Relaxed structures: amorphous SiO2/HfO2 with an oxide layer of 50% Ga and 50% Ge

Each slab has the added oxide between SiO2 below and HfO2 above. Learned potentials melted, quenched and relaxed it. DFT then relaxed only its middle, for up to 12 steps.

A slab (Ga4Ge4Hf24O110Si24), relaxed in r2SCAN:
166
Lattice="10.5 0 0 0 10.5 0 0 0 29" pbc="T T F"
O 5.078 5.465 5.425
O 4.267 8.167 5.372
O 4.216 2.88 5.5
O 3.462 0.288 5.615
O 9.48 2.924 5.812
O 1.594 2.156 5.894
O 6.843 3.628 5.864
O 1.657 8.867 6.011
Si 5.261 3.991 6.125
Si 5.203 6.975 6.051
Si 3.259 9.254 6.122
O 10.28 0.239 6.247
Si 3.172 1.799 6.171
O 6.788 7.422 6.153
O 8.656 5.58 6.334
Si 0.085 1.847 6.443
Si 8.335 3.964 6.439
O 9.494 8.159 6.383
Si 0.212 9.227 6.734
Si 8.275 7.118 6.815
O 4.516 6.729 7.491
O 4.916 3.97 7.737
O 3.715 9.208 7.692
O 3.427 1.845 7.782
O 0.013 2.103 8.045
O 8.313 3.641 8.019
O 8.092 7.309 8.435
O 0.502 9.185 8.353
Si 3.869 7.798 8.49
Si 4.4 2.756 8.711
Si 9.313 2.744 8.913
O 2.362 7.375 8.918
O 5.733 1.923 9.106
O 8.309 1.606 9.528
O 4.992 7.993 9.611
Si 1.33 8.453 9.612
O 3.657 3.373 9.961
O 9.708 6.161 9.979
Si 8.479 7.193 9.975
Si 6.861 1.667 10.247
O 9.791 3.582 10.196
O 1.863 9.807 10.352
O 1.509 4.877 10.482
O 7.155 6.539 10.632
O 8.876 8.642 10.643
Si 10.41 4.955 10.795
Si 5.667 7.139 10.801
O 6.651 0.21 10.943
Si 2.475 3.685 10.991
O 1.009 7.585 11.039
O 1.573 2.346 11.09
O 4.631 5.95 11.097
O 4.201 10.242 11.142
O 6.762 2.768 11.437
O 9.944 0.499 11.622
Si 2.741 9.984 11.685
Si 5.627 9.857 11.847
O 5.843 8.272 11.923
Si 9.182 9.585 11.954
Ge 0.704 1.499 12.337
O 3.224 4.12 12.373
O 10.163 5.136 12.368
Si 4.391 5.252 12.546
Si 1.078 7.897 12.652
O 2.55 8.693 12.733
O 2.184 0.549 12.815
O 10.268 8.805 12.88
O 7.914 9.714 12.92
Si 6.674 3.309 12.982
O 5.827 4.689 13.008
O 5.202 10.144 13.389
O 3.926 6.428 13.507
O 0.262 2.461 13.652
O 8.076 3.458 13.694
Ga 9.772 4.004 13.737
O 5.685 2.358 13.868
O 1.001 7.133 14.134
Ge 5.561 0.828 14.613
Ga 7.612 9.206 14.624
Ga 2.799 9.948 14.66
O 6.627 7.69 14.904
O 1.074 9.742 15.118
Ga 3.79 6.705 15.229
O 6.971 0.252 15.393
O 3.98 0.689 15.39
O 0.059 4.544 15.378
Ge 0.289 8.228 15.413
O 2.226 2.28 15.698
O 3.501 8.464 15.71
O 9.074 8.689 15.665
Ge 1.612 3.884 15.795
O 2.909 5.144 15.813
O 7.779 5.368 15.941
Si 6.764 6.614 16.06
O 5.196 6.249 16.527
O 0.232 7.555 17.078
Hf 3.321 1.674 17.359
O 7.457 7.262 17.472
O 2.209 10.384 17.538
O 9.985 3.185 17.625
O 4.601 3.261 17.63
O 2.015 3.767 17.604
Hf 8.755 4.777 17.596
O 10.072 0.006 17.659
O 4.714 0.103 17.712
O 7.474 3.18 17.666
O 2.799 6.958 17.843
Hf 3.553 8.907 17.779
O 7.597 10.383 17.844
Hf 3.633 5.083 17.874
Hf 8.965 8.809 17.884
Hf 8.83 1.568 18.122
O 10.39 5.377 18.84
O 5.152 8.48 19.009
Hf 1.141 6.983 19.054
Hf 6.086 3.301 19.158
Hf 0.858 3.449 19.21
O 5.17 5.271 19.203
Hf 6.412 6.918 19.233
Hf 6.114 10.445 19.185
Hf 0.978 10.466 19.156
O 2.301 1.785 19.321
O 7.738 5.201 19.414
O 10.372 8.61 19.368
O 5.128 1.661 19.609
O 10.275 1.663 19.584
O 2.382 5.139 19.631
O 7.705 8.564 19.646
O 2.418 8.801 19.576
O 7.605 1.673 19.69
O 1.28 3.433 21.264
O 6.528 3.434 21.264
O 1.28 6.934 21.262
O 6.531 6.93 21.262
O 1.281 10.435 21.262
O 6.53 10.432 21.263
O 3.808 3.437 21.462
O 9.058 3.428 21.463
O 3.809 6.935 21.46
O 9.059 6.932 21.46
O 3.808 10.434 21.463
O 9.06 10.431 21.462
Hf 2.698 1.685 21.747
Hf 7.947 1.68 21.748
Hf 2.697 5.186 21.747
Hf 7.948 5.181 21.747
Hf 2.698 8.683 21.747
Hf 7.949 8.682 21.747
Hf 0.034 3.429 22.85
Hf 0.033 6.93 22.849
Hf 5.286 6.932 22.849
Hf 0.036 10.43 22.85
Hf 5.283 10.432 22.849
Hf 5.283 3.434 22.851
O 1.332 1.681 23.22
O 6.578 1.682 23.219
O 1.332 5.184 23.221
O 6.582 5.185 23.221
O 1.332 8.682 23.22
O 6.58 8.685 23.219
O 4.138 1.686 23.275
O 9.39 1.679 23.275
O 4.141 5.186 23.274
O 9.391 5.18 23.272
O 4.14 8.683 23.274
O 9.39 8.68 23.274

A slab (Ga4Ge4Hf24O110Si24), relaxed in r2SCAN:
166
Lattice="10.5 0 0 0 10.5 0 0 0 29" pbc="T T F"
O 6.141 0.869 5.327
O 4.824 8.987 5.447
O 5.346 5.989 5.505
O 8.602 1.873 5.613
O 6.362 3.542 5.553
O 3.577 0.885 5.947
Si 7.016 2.098 5.953
Si 4.957 0.007 6.055
O 0.947 1.643 6.087
O 10.083 3.88 6.076
O 9.335 6.486 6.137
Si 5.143 7.518 6.115
O 1.465 5.712 6.181
Si 9.977 2.309 6.422
Si 5.979 4.816 6.483
Si 10.425 5.354 6.633
O 6.708 7.78 6.595
O 1.809 9.721 6.739
Si 2.174 0.802 6.767
Si 7.979 6.825 7.013
O 3.753 7.246 6.978
O 7.331 5.355 7.202
Si 2.366 6.455 7.332
O 6.782 2.084 7.566
O 5.356 10.391 7.652
O 5.014 4.557 7.763
O 1.222 7.476 7.877
O 9.706 1.882 7.969
Si 1.21 9.049 8.087
O 10.347 5.186 8.248
O 8.545 7.534 8.333
Si 6.513 0.741 8.423
O 2.41 1.189 8.364
O 10.334 9.829 8.362
O 7.905 10.429 8.442
O 2.702 5.34 8.459
Si 9.359 0.531 8.803
Si 4.13 4.897 9.08
O 2.08 9.387 9.434
Si 9.974 4.685 9.746
Si 2.457 0.419 9.794
O 4.594 6.335 9.752
Si 8.52 7.213 9.937
O 6.13 1.008 9.967
O 5.533 8.918 10.117
O 8.74 3.71 10.159
O 7.03 6.655 10.216
O 4.115 3.839 10.296
O 0.84 3.964 10.284
O 9.331 0.831 10.364
O 9.636 6.139 10.399
Si 5.608 7.335 10.503
O 3.788 0.358 10.677
O 1.469 1.323 10.684
Si 5.31 10.379 10.822
O 8.692 8.427 11.009
Ga 8.773 2.266 11.264
Si 1.196 2.773 11.305
Si 3.823 3.956 11.895
O 5.328 7.39 12.1
O 2.432 3.224 12.22
O 10.425 2.579 12.291
O 5.754 10.46 12.367
O 3.728 5.427 12.531
O 2.703 7.851 12.588
Si 9.046 8.237 12.588
O 0.141 8.458 12.736
O 4.944 3.161 12.77
O 8.172 1.677 12.917
Si 4.027 6.974 12.934
O 8.716 6.692 13.08
Si 1.341 7.672 13.463
O 8.247 9.31 13.499
O 1.047 6.1 13.63
Hf 6.96 0.248 13.85
Hf 9.995 1.834 14.16
O 7.802 4.209 14.374
Ge 4.679 3.078 14.492
Ge 8.222 5.923 14.549
O 4.324 7.177 14.507
O 0.322 0.173 14.786
O 3.216 2.18 14.841
O 1.548 8.329 14.95
O 6.052 2.087 15.015
O 0.286 3.348 15.034
Ga 0.748 5.087 15.061
O 6.938 6.894 15.12
O 8.443 1.547 15.436
O 4.98 4.473 15.443
O 5.989 9.843 15.411
Ge 7.46 3.011 15.63
O 9.536 5.752 15.77
Ga 3.971 5.947 15.767
Si 1.081 9.635 15.77
O 2.274 5.314 16.112
Hf 6.115 8.145 16.328
O 2.41 10.408 16.329
Ge 2.811 1.579 16.426
O 0.168 9.105 17.043
O 7.601 3.693 17.239
O 4.351 7.148 17.19
O 7.711 8.943 17.341
O 4.29 1.53 17.447
O 0.006 1.292 17.485
O 2.113 2.806 17.487
O 7.409 6.47 17.71
O 7.403 1.069 17.797
Hf 9.076 5.443 17.835
Hf 9.163 10.394 17.81
O 0.473 6.24 17.931
Ga 5.685 0.493 17.996
Hf 2.332 5.136 18.18
O 4.168 4.432 18.427
O 5.448 9.271 18.464
O 9.407 3.787 18.98
Hf 0.612 7.998 19.033
O 2.285 8.992 18.955
Hf 0.568 2.355 19.07
Hf 7.709 2.574 19.1
Hf 7.523 7.838 19.146
Hf 3.999 7.951 19.111
Hf 3.723 2.679 19.18
O 9.379 9.123 19.326
O 9.176 1.304 19.631
O 5.691 1.732 19.564
O 1.868 3.886 19.578
O 2.41 6.593 19.582
O 9.108 6.588 19.605
O 2.217 1.318 19.68
O 5.737 6.946 19.716
O 0.471 2.593 21.278
O 3.964 2.596 21.276
O 7.472 2.593 21.275
O 0.47 7.842 21.273
O 3.964 7.845 21.273
O 7.472 7.843 21.271
O 0.474 0.066 21.468
O 3.972 0.07 21.467
O 7.474 0.068 21.469
O 0.475 5.315 21.469
O 3.972 5.319 21.468
O 7.474 5.317 21.463
Hf 2.222 1.187 21.761
Hf 5.724 1.185 21.759
Hf 9.225 1.184 21.761
Hf 2.223 6.436 21.759
Hf 5.725 6.435 21.754
Hf 9.225 6.434 21.756
Hf 0.474 3.849 22.862
Hf 3.972 3.852 22.859
Hf 7.475 3.851 22.856
Hf 0.473 9.098 22.858
Hf 3.972 9.101 22.857
Hf 7.474 9.097 22.856
O 2.222 2.56 23.233
O 5.722 2.56 23.227
O 9.224 2.557 23.231
O 2.22 7.809 23.229
O 5.723 7.809 23.222
O 9.222 7.806 23.226
O 2.225 5.002 23.289
O 5.726 5 23.283
O 9.222 5 23.285
O 5.723 10.249 23.286
O 9.224 10.247 23.288
O 2.224 10.251 23.287

A slab (Ga4Ge4Hf24O110Si24), relaxed in r2SCAN:
166
Lattice="10.5 0 0 0 10.5 0 0 0 29" pbc="T T F"
O 1.266 4.502 5.299
O 0.423 7.21 5.407
O 9.204 5.132 5.476
O 2.024 1.841 5.624
O 6.231 4.824 5.664
O 7.524 7.031 5.732
O 1.295 9.807 5.692
O 9.134 9.117 5.847
O 6.347 9.361 5.814
Si 0.225 5.643 5.863
O 3.734 3.728 6.008
Si 2.143 3.384 6.128
Si 7.704 5.474 6.07
Si 0.193 8.676 6.132
O 3.873 10.435 6.216
Si 7.675 8.526 6.294
Si 2.305 0.413 6.358
Si 4.957 4.532 6.692
Si 5.14 9.681 6.889
O 4.251 5.845 7.331
O 0.579 5.734 7.457
O 7.866 5.01 7.619
O 4.654 8.32 7.628
O 1.551 3.405 7.67
O 0.396 8.59 7.724
O 2.048 0.667 7.941
O 5.615 3.677 7.909
O 7.579 8.41 7.92
O 5.914 10.472 8.091
O 7.849 2.363 8.358
Si 7.139 3.821 8.438
Si 4.088 7.032 8.418
Si 1.022 4.642 8.582
O 2.556 7.418 8.768
O 10.329 1.248 8.945
Si 7.001 9.549 8.914
O 10.116 3.917 9.139
Si 1.189 8.236 9.072
Si 9.344 2.489 9.239
Si 1.297 0.679 9.333
O 7.988 0.013 9.739
O 4.816 6.293 9.677
O 1.947 4.979 9.832
O 7.012 4.558 9.886
O 1.372 9.65 9.856
O 0.222 7.397 10.061
O 6.213 8.725 10.145
O 2.067 1.587 10.411
Si 5.771 5.317 10.612
O 8.825 2.308 10.756
Si 7.816 1.064 10.996
O 6.299 1.62 11.08
O 5.05 4.062 11.357
Si 1.843 4.985 11.464
O 6.3 6.452 11.647
Si 5.881 8.039 11.586
Si 0.264 7.294 11.686
Si 2.438 2.021 11.92
O 0.478 5.705 11.958
O 3.066 5.896 12.01
O 4.292 8.205 12
Si 5.445 2.625 12.055
O 1.936 3.537 12.094
O 1.615 8.072 12.223
O 8.373 0.317 12.303
O 4.002 1.89 12.266
O 9.505 7.896 12.448
Si 3.042 7.399 12.602
O 6.679 8.709 12.808
O 1.54 1.15 12.935
O 6.273 2.796 13.404
Hf 8.446 9.26 13.383
O 9.042 2.663 14.215
O 3.034 7.211 14.247
Ge 1.401 0.249 14.379
O 10.228 10.166 14.38
Ga 7.364 3.357 14.734
O 2.798 9.818 14.664
O 0.418 5.349 14.944
O 3.017 4.339 15.177
O 7.792 10.245 15.164
O 5.881 4.579 15.286
Ga 2.107 5.878 15.256
Hf 9.364 1.312 15.45
O 8.271 4.935 15.611
O 7.212 7.828 15.623
O 4.517 2.089 15.836
O 1.054 1.219 15.865
Ge 4.431 3.829 15.983
Ga 6.727 6.098 15.976
Hf 3.381 8.464 15.98
Ge 9.921 4.709 16.168
Si 6.862 9.326 16.155
O 7.59 2.143 16.321
O 5.227 9.676 16.279
O 4.621 6.92 16.358
O 1.755 7.295 16.549
O 10.179 3.055 16.839
Hf 4.326 0.905 17.328
O 2.839 9.928 17.508
O 4.544 4.094 17.739
O 10.181 5.638 17.743
O 7.388 9.686 17.655
O 9.664 0.551 17.843
O 6.635 5.824 17.782
Hf 0.936 1.664 17.921
O 2.442 5.247 17.88
Hf 7.799 1.552 18.185
Hf 4.564 6.173 18.241
O 2.921 2.05 18.316
Ge 1.323 6.636 18.288
O 5.882 1.091 18.511
O 2.988 7.489 18.849
O 0.575 8.209 18.897
Ga 7.315 6.807 19.124
O 8.465 3.021 19.167
O 5.646 7.748 19.155
O 0.88 3.087 19.322
Hf 2.827 3.952 19.351
Hf 9.656 9.552 19.424
Hf 9.768 4.414 19.478
Hf 2.58 9.315 19.462
Hf 6.297 9.608 19.489
O 8.152 8.299 19.672
O 1.001 0.183 19.762
O 4.35 10.205 19.847
O 1.067 5.61 19.92
O 8.01 0.303 19.964
O 4.287 5.244 19.999
O 8.23 5.575 20.02
O 2.753 4.227 21.594
O 6.257 4.218 21.597
O 9.753 4.222 21.594
O 2.748 9.473 21.594
O 6.255 9.469 21.599
O 9.745 9.472 21.597
O 2.754 1.497 21.795
O 6.254 1.494 21.802
O 9.752 1.497 21.798
O 2.752 6.749 21.78
O 6.251 6.743 21.787
O 9.749 6.746 21.784
Hf 1.001 0.383 22.083
Hf 4.502 0.383 22.09
Hf 8.002 0.38 22.091
Hf 1 5.632 22.072
Hf 4.499 5.63 22.078
Hf 8.001 5.628 22.078
Hf 2.754 2.968 23.18
Hf 6.255 2.965 23.184
Hf 9.755 2.968 23.182
Hf 2.75 8.213 23.173
Hf 6.252 8.21 23.178
Hf 9.75 8.211 23.176
O 1.003 4.257 23.545
O 4.501 4.256 23.549
O 0.997 9.502 23.548
O 1.005 1.817 23.611
O 4.503 1.816 23.616
O 8.005 1.815 23.619
O 8.005 4.255 23.552
O 1.001 7.061 23.599
O 4.498 7.061 23.604
O 8 7.059 23.604
O 4.496 9.501 23.552
O 7.999 9.499 23.557

A slab (Ga4Ge4Hf24O110Si24), relaxed in r2SCAN:
166
Lattice="10.5 0 0 0 10.5 0 0 0 29" pbc="T T F"
O 4.432 2.27 5.274
O 1.666 3.479 5.391
O 6.175 0.134 5.56
O 9.395 3.806 5.619
O 7.003 2.709 5.692
O 8.606 9.774 5.943
Si 5.783 1.675 6.002
Si 3.135 2.977 6.007
O 7.207 5.324 6.234
O 6.801 7.912 6.216
Si 0.353 3.848 6.343
Si 7.929 3.869 6.345
O 0.163 8.031 6.266
Si 7.053 9.508 6.386
O 0.58 0.2 6.5
O 3.737 4.37 6.572
O 2.503 6.864 6.719
Si 10.016 9.482 6.683
O 2.725 1.775 7.013
O 0.433 5.36 6.959
Si 6.63 6.561 7.121
Si 0.928 6.899 7.172
Si 3.577 5.791 7.318
O 5.041 6.431 7.41
Si 1.262 1.297 7.503
O 0.365 2.667 7.489
O 5.627 1.62 7.636
O 8.175 3.65 7.932
O 6.676 9.743 7.959
O 9.646 9.429 8.251
O 7.392 6.573 8.566
Si 6.426 0.661 8.694
O 2.892 5.455 8.75
O 0.65 7.372 8.728
O 1.536 0.612 8.931
O 7.923 1.244 8.956
Si 8.146 2.842 9.336
Si 10.295 8.533 9.438
O 5.453 0.323 9.911
O 4.463 6.766 10.083
Si 7.816 7.018 10.053
O 6.893 3.473 10.224
O 9.451 2.951 10.3
Si 3.207 5.774 10.288
O 9.083 7.937 10.262
Si 1.504 0.168 10.496
O 0.687 9.294 10.523
O 3.707 2.171 10.618
O 8.194 5.637 10.822
O 6.615 7.834 10.757
O 1.463 3.586 10.914
Si 4.352 0.754 10.993
O 3.01 10.316 11.04
O 3.751 4.55 11.205
O 2.168 6.499 11.324
O 0.663 1.231 11.417
Si 0.143 2.787 11.383
Si 7.079 4.613 11.382
Si 5.347 7.079 11.383
Si 2.922 3.216 11.572
O 5.94 5.647 11.981
O 5.199 0.88 12.357
O 4.271 7.647 12.461
O 7.53 3.814 12.706
Si 2.797 6.983 12.76
O 10.269 3.394 12.862
O 6.472 8.853 13.028
O 2.806 2.68 13.088
O 1.705 7.992 13.363
Ge 6.143 10.486 13.495
O 3.122 5.732 13.807
O 7.693 0.613 14.049
Ge 7.462 4.509 14.286
O 7.957 6.239 14.388
Ga 6.636 7.738 14.41
O 1.448 0.064 14.546
Si 10.336 3.759 14.451
Ga 2.228 1.717 14.555
O 5.003 10.441 14.831
O 5.846 4.192 14.91
O 0.293 5.301 14.936
Ge 4.478 5.392 14.935
Ge 1.633 8.882 14.875
O 8.783 3.648 15.074
O 5.293 6.868 15.139
O 0.773 2.71 15.226
O 7.886 8.627 15.438
Ga 9.139 7.148 15.57
O 0.096 8.313 15.681
O 2.945 8.236 15.782
Hf 8.248 0.115 15.889
O 3.564 1.779 15.897
O 3.412 4.734 16.183
Ga 1.681 5.476 16.154
Si 4.863 0.742 16.261
O 6.572 1.078 16.413
O 4.575 9.999 17.309
O 8.819 1.572 17.439
O 9.179 6.702 17.363
O 1.333 4.235 17.537
O 1.616 6.796 17.545
O 8.889 9.557 17.554
O 4.887 7.097 17.728
O 1.563 9.491 17.729
O 4.936 1.837 17.793
Hf 6.888 2.753 17.815
Hf 3.175 2.949 17.849
Hf 3.373 8.321 17.764
O 1.518 1.779 17.871
Hf 10.452 8.351 17.99
Hf 10.278 2.993 18.149
O 8.441 4.068 18.054
O 5.742 4.301 18.11
Hf 8.583 0.241 19.248
O 3.308 4.473 19.177
Hf 5.04 5.832 19.155
Hf 8.719 5.76 19.153
Hf 1.635 0.307 19.285
Hf 5.042 0.3 19.27
Hf 1.625 5.601 19.268
O 6.789 9.874 19.353
O 3.39 9.662 19.494
O 6.969 1.911 19.591
O 10.387 4.476 19.56
O 10.36 7.037 19.638
O 10.346 9.696 19.586
O 10.236 1.749 19.709
O 3.304 1.762 19.672
O 6.924 6.546 19.662
O 3.192 7.002 19.685
O 1.588 0.592 21.352
O 5.089 0.596 21.352
O 8.595 0.591 21.353
O 1.587 5.841 21.353
O 5.085 5.844 21.351
O 8.595 5.843 21.353
O 1.587 3.12 21.548
O 5.084 3.123 21.545
O 5.083 8.371 21.549
O 8.585 3.12 21.55
O 1.584 8.37 21.552
O 8.581 8.369 21.551
Hf 3.335 2.008 21.836
Hf 6.833 2.01 21.837
Hf 10.336 2.007 21.836
Hf 3.333 7.259 21.837
Hf 6.832 7.258 21.839
Hf 10.333 7.257 21.839
Hf 1.587 4.593 22.937
Hf 5.084 4.594 22.936
Hf 8.588 4.593 22.937
Hf 1.585 9.844 22.938
Hf 5.084 9.845 22.937
Hf 8.585 9.843 22.938
O 3.334 0.639 23.308
O 6.836 0.638 23.307
O 10.336 0.637 23.31
O 3.334 5.889 23.31
O 6.836 5.888 23.308
O 10.337 5.888 23.312
O 3.337 3.448 23.362
O 6.833 3.448 23.361
O 10.336 3.447 23.36
O 3.335 8.699 23.363
O 6.83 8.697 23.365
O 10.332 8.697 23.362

A slab (Ga4Ge4Hf24O110Si24), relaxed in r2SCAN:
166
Lattice="10.5 0 0 0 10.5 0 0 0 29" pbc="T T F"
O 7.487 4.775 5.281
O 4.785 4.361 5.39
O 6.222 2.207 5.553
O 9.976 4.324 5.714
O 9.567 6.902 5.746
O 2.153 3.563 5.75
Si 6.265 3.812 5.839
O 0.274 1.742 6.04
Si 8.825 5.439 6.044
O 1.538 8.068 5.966
O 9.984 9.557 6.135
O 6.051 10.086 6.113
O 8.296 1.01 6.207
Si 0.625 3.317 6.284
Si 3.409 4.463 6.273
O 2.889 5.972 6.295
O 4.306 8.141 6.37
Si 6.728 1.001 6.537
Si 10.488 8.053 6.484
Si 9.77 0.587 6.628
Si 2.859 7.511 6.735
Si 5.507 8.925 7.116
O 6.395 3.799 7.46
O 8.242 5.737 7.53
O 6.797 7.999 7.554
O 0.604 3.731 7.839
O 3.838 4.085 7.807
O 0.049 7.833 8.136
O 9.853 0.628 8.234
O 6.477 1.127 8.165
Si 7.15 6.618 8.347
O 2.609 7.785 8.318
O 4.895 9.647 8.435
Si 5.287 4.387 8.469
O 5.663 5.964 8.535
O 1.727 5.681 8.877
Si 1.257 7.201 9.012
Si 5.41 0.461 9.195
Si 1.132 4.254 9.252
O 4.079 1.36 9.464
Si 10.366 0.556 9.774
O 7.788 6.943 9.763
O 1.441 0.99 9.888
O 2.283 3.358 9.902
O 5.502 3.789 9.957
Si 2.753 1.849 10.267
O 10.435 4.66 10.298
O 10.335 9.608 10.425
O 6.271 0.035 10.497
O 9.33 1.482 10.633
O 0.696 7.203 10.602
Si 7.497 6.79 11.336
O 7.716 3.343 11.424
Si 6.245 4.017 11.387
Si 10.425 5.875 11.377
O 4.498 9.075 11.649
O 6.41 5.615 11.661
O 3.169 1.834 11.835
Si 6.028 9.584 11.796
Si 8.946 2.417 11.877
O 8.923 6.193 11.866
O 6.968 8.226 11.864
Ga 0.568 8.859 11.87
O 3.225 6.833 12.247
O 10.303 3.095 12.421
O 5.381 3.22 12.498
O 3.008 4.324 12.53
O 0.846 5.743 12.677
Si 3.529 8.36 12.733
O 2.107 9.126 12.737
Si 3.796 2.96 12.826
O 9.689 8.433 12.918
O 6.209 0.015 13.082
Si 2.43 5.705 13.08
O 8.566 1.719 13.415
Ga 10.442 2.334 14.05
O 4.38 8.211 14.111
Ga 6.968 1.159 14.194
O 3.611 2.578 14.359
Ge 9.264 7.973 14.507
O 2.495 5.896 14.685
O 7.55 7.809 14.842
O 1.04 1.198 14.878
O 5.932 5.348 15.031
O 0.68 3.714 15.077
Hf 5.688 7.241 15.228
O 10.059 6.637 15.263
O 6.226 2.342 15.446
O 9.695 9.433 15.427
O 6.924 10.36 15.723
Hf 2.257 2.434 15.792
Hf 0.946 5.464 15.913
Ga 6.346 4.111 16.257
Ge 8.414 9.798 16.512
O 3.763 1.385 16.809
Hf 5.756 1.037 16.974
O 4.818 7.189 17.006
O 2.467 4.368 17.13
O 7.823 3.738 17.23
O 8.831 0.785 17.329
O 1.348 2.08 17.624
O 10.475 4.632 17.607
O 5.078 4.426 17.677
O 8.211 8.587 17.7
O 1.48 6.785 17.776
O 4.784 9.987 17.931
Hf 3.619 5.916 17.965
O 1.786 10.087 17.992
Ge 3.284 0.526 18.411
Hf 10.464 0.838 18.397
O 6.086 1.898 18.642
O 8.676 6.057 18.741
Ge 10.466 6.133 18.654
Hf 8.596 4.006 18.954
Hf 1.574 3.505 19.063
O 3.271 2.102 19.323
O 10.116 2.505 19.355
Hf 5.111 3.397 19.443
O 3.401 7.45 19.364
Hf 1.671 8.591 19.442
O 6.42 7.144 19.527
Hf 5.17 8.628 19.47
O 10.389 7.624 19.619
Hf 8.181 8.008 19.582
O 3.341 4.69 19.709
O 6.841 4.346 19.902
O 0.214 4.905 19.948
O 6.887 9.673 19.913
O 3.334 9.96 19.948
O 0.034 10.075 19.898
O 1.622 3.497 21.545
O 5.125 3.493 21.543
O 8.62 3.495 21.542
O 1.627 8.746 21.549
O 5.12 8.745 21.543
O 8.621 8.744 21.546
O 1.622 0.774 21.741
O 5.12 0.773 21.742
O 8.622 0.771 21.739
O 1.623 6.024 21.739
O 5.123 6.022 21.737
O 8.623 6.023 21.74
Hf 3.372 4.91 22.026
Hf 6.871 4.91 22.026
Hf 10.372 4.912 22.027
Hf 3.371 10.159 22.031
Hf 6.87 10.16 22.027
Hf 10.372 10.161 22.03
Hf 1.622 2.247 23.13
Hf 5.122 2.247 23.13
Hf 8.621 2.248 23.127
Hf 1.624 7.495 23.132
Hf 5.123 7.496 23.128
Hf 8.623 7.496 23.131
O 3.373 3.542 23.501
O 6.872 3.544 23.504
O 10.369 3.543 23.501
O 3.375 8.791 23.507
O 6.869 8.793 23.502
O 10.371 8.792 23.505
O 3.37 1.1 23.556
O 6.872 1.101 23.552
O 10.371 1.102 23.554
O 3.374 6.349 23.552
O 6.873 6.351 23.552
O 10.373 6.351 23.554
